Relaxed crystal structures

UAu2Bi2 (P-3m1), relaxed in r2SCAN:
{"group": "P-3m1", "cell": {"a": 4.721, "c": 7.361}, "sites": [["U", "1a", 0, 0, 0], ["Au", "2d", "1/3", "2/3", 0.796], ["Bi", "2d", "1/3", "2/3", 0.3138]]}

UAu2Bi6 (P-3m1), relaxed in r2SCAN:
{"group": "P-3m1", "cell": {"a": 4.622, "c": 15.693}, "sites": [["U", "1a", 0, 0, 0], ["Au", "2d", "1/3", "2/3", 0.9058], ["Bi", "2d", "1/3", "2/3", 0.1535], ["Bi", "2c", 0, 0, 0.3194], ["Bi", "2d", "1/3", "2/3", 0.5793]]}

UAu2Bi2 (P63/mmc), relaxed in r2SCAN:
{"group": "P6_3/mmc", "cell": {"a": 4.717, "c": 14.681}, "sites": [["U", "2b", 0, 0, 0.25], ["Au", "4f", "1/3", "2/3", 0.1465], ["Bi", "4f", "1/3", "2/3", 0.9092]]}

UAu2Bi6 (R-3m), relaxed in r2SCAN:
{"group": "R-3m", "cell": {"a": 4.641, "c": 46.819}, "sites": [["U", "3a", 0, 0, 0], ["Au", "6c", 0, 0, 0.366], ["Bi", "6c", 0, 0, 0.7183], ["Bi", "6c", 0, 0, 0.4404], ["Bi", "6c", 0, 0, 0.1405]]}

UAu2Bi7 (C2/m), relaxed in r2SCAN:
{"group": "C2/m", "cell": {"a": 8.028, "b": 4.608, "c": 35.48, "beta": 91.28}, "sites": [["U", "4i", 0.0287, 0, 0.2214], ["Au", "4i", 0.2991, 0, 0.7355], ["Au", "4i", 0.3569, 0, 0.1798], ["Bi", "4i", 0.0095, 0, 0.0799], ["Bi", "4i", 0.0215, 0, 0.4082], ["Bi", "4i", 0.3126, 0, 0.8467], ["Bi", "4i", 0.3218, 0, 0.6364], ["Bi", "4i", 0.327, 0, 0.4776], ["Bi", "4i", 0.3382, 0, 0.0351], ["Bi", "4i", 0.3703, 0, 0.2898]]}

UAu2Al2 (P-3m1), relaxed in r2SCAN:
{"group": "P-3m1", "cell": {"a": 4.345, "c": 6.723}, "sites": [["U", "1a", 0, 0, 0], ["Au", "2d", "1/3", "2/3", 0.7421], ["Al", "2d", "1/3", "2/3", 0.3639]]}

UAu2Bi7 (P-3m1), relaxed in r2SCAN:
{"group": "P-3m1", "cell": {"a": 4.627, "c": 35.488}, "sites": [["U", "2c", 0, 0, 0.052], ["Au", "2d", "1/3", "2/3", 0.0018], ["Au", "2d", "1/3", "2/3", 0.907], ["Bi", "2d", "1/3", "2/3", 0.1188], ["Bi", "2d", "1/3", "2/3", 0.8063], ["Bi", "2c", 0, 0, 0.2381], ["Bi", "2d", "1/3", "2/3", 0.3076], ["Bi", "2d", "1/3", "2/3", 0.6481], ["Bi", "2c", 0, 0, 0.4212], ["Bi", "2d", "1/3", "2/3", 0.4654]]}

UAu2Bi7 (P4/nmm), relaxed in r2SCAN:
{"group": "P4/nmm", "origin": 2, "cell": {"a": 4.59, "c": 28.783}, "sites": [["U", "2c", 0.25, 0.25, 0.0928], ["Au", "4f", 0.75, 0.25, 0.1709], ["Bi", "2a", 0.75, 0.25, 0], ["Bi", "2c", 0.25, 0.25, 0.896], ["Bi", "2c", 0.25, 0.25, 0.2424], ["Bi", "2c", 0.25, 0.25, 0.3879], ["Bi", "2c", 0.25, 0.25, 0.4926], ["Bi", "2c", 0.25, 0.25, 0.6275], ["Bi", "2c", 0.25, 0.25, 0.7331]]}
